Relaxed point defects in Sc5As4Te (Immm)

Each is one defect in a periodic cell, named by the atoms that it adds and removes. Nearby atoms may have rearranged, and its site needn't be the most stable one. Unless it was free, the lattice is the bulk crystal's, which may come from another functional.

One interstitial F atom (As32FSc40Te8), relaxed in LDA with the lattice free:
81
Lattice="-7.6693 -0.0064 19.2985 0 5.4534 19.2968 0 0.0127 -38.5971" pbc="T T T"
Sc -0.115 0.098 -31.139
As -0.015 2.722 -27.052
As -0.004 2.716 -23.237
Sc -1.916 2.716 -21.462
Te -3.845 2.714 -19.312
Sc -1.916 2.695 -17.193
As -3.83 2.706 -15.417
As -0.002 2.706 -15.417
As -1.916 5.303 -13.802
As -5.793 0.038 -13.588
Sc -1.916 2.676 -13.516
Sc -5.711 2.769 -13.509
Sc -3.865 0.073 -11.82
As -3.804 2.786 -11.584
As -0.028 2.786 -11.584
Te -5.803 0.033 -9.665
Sc -1.916 2.643 -9.643
Sc -5.698 2.76 -9.614
Te -1.916 5.337 -9.445
As -3.824 2.702 -7.698
As -0.008 2.702 -7.698
Sc -3.862 5.444 -7.428
Sc -5.764 2.713 -5.821
Sc -1.916 2.7 -5.796
As -1.916 5.436 -5.69
As -3.84 2.708 -3.937
Sc -3.838 5.44 -3.824
Sc -5.751 2.711 -2.166
Sc -1.916 2.709 -2.171
As -5.752 5.44 -1.935
As -1.916 5.439 -1.935
Te -7.656 2.708 -0.014
Te -3.827 2.709 -0.013
Te -0.005 2.709 -0.013
Sc -7.665 5.439 -0.027
Sc -3.824 5.438 -0.027
Sc -0.007 5.438 -0.027
As -5.736 5.44 1.892
As -1.916 5.433 1.918
Sc -5.732 2.714 2.142
Sc -1.916 2.704 2.149
Sc -7.649 5.434 3.761
Sc -3.845 5.443 3.82
As -3.822 2.718 3.934
As -0.01 2.718 3.934
As -5.708 0.032 5.71
As -1.916 5.417 5.713
Sc -5.79 2.763 5.79
Sc -1.916 2.679 5.871
Sc -7.636 0.067 7.478
Sc -3.717 0.085 7.458
F -1.916 1.348 7.608
As -4.02 2.89 7.721
Sc -1.916 2.617 9.498
Te -5.698 0.027 9.634
Te -1.916 5.368 9.63
Sc -5.803 2.754 9.684
As -3.817 2.709 11.545
Sc -3.841 5.431 11.794
Sc -7.639 5.438 11.87
Sc -5.737 2.706 13.477
Sc -1.916 2.703 13.468
As -5.726 5.434 13.602
As -1.916 5.43 13.566
As -7.661 2.702 15.362
As -3.828 2.703 15.36
Sc -7.663 5.433 15.474
Sc -3.819 5.431 15.471
Sc -0.012 5.431 15.471
Sc -5.75 2.705 17.133
As -5.749 5.434 17.363
As -1.916 5.432 17.367
Sc -3.836 5.433 19.272
As -5.766 5.434 21.19
As -1.916 5.427 21.175
Sc -5.769 2.708 21.441
Sc -7.656 5.437 23.119
Sc -3.852 5.428 23.059
As -7.481 2.884 27.02
Sc -7.66 5.425 31.093
As -5.775 5.428 32.9
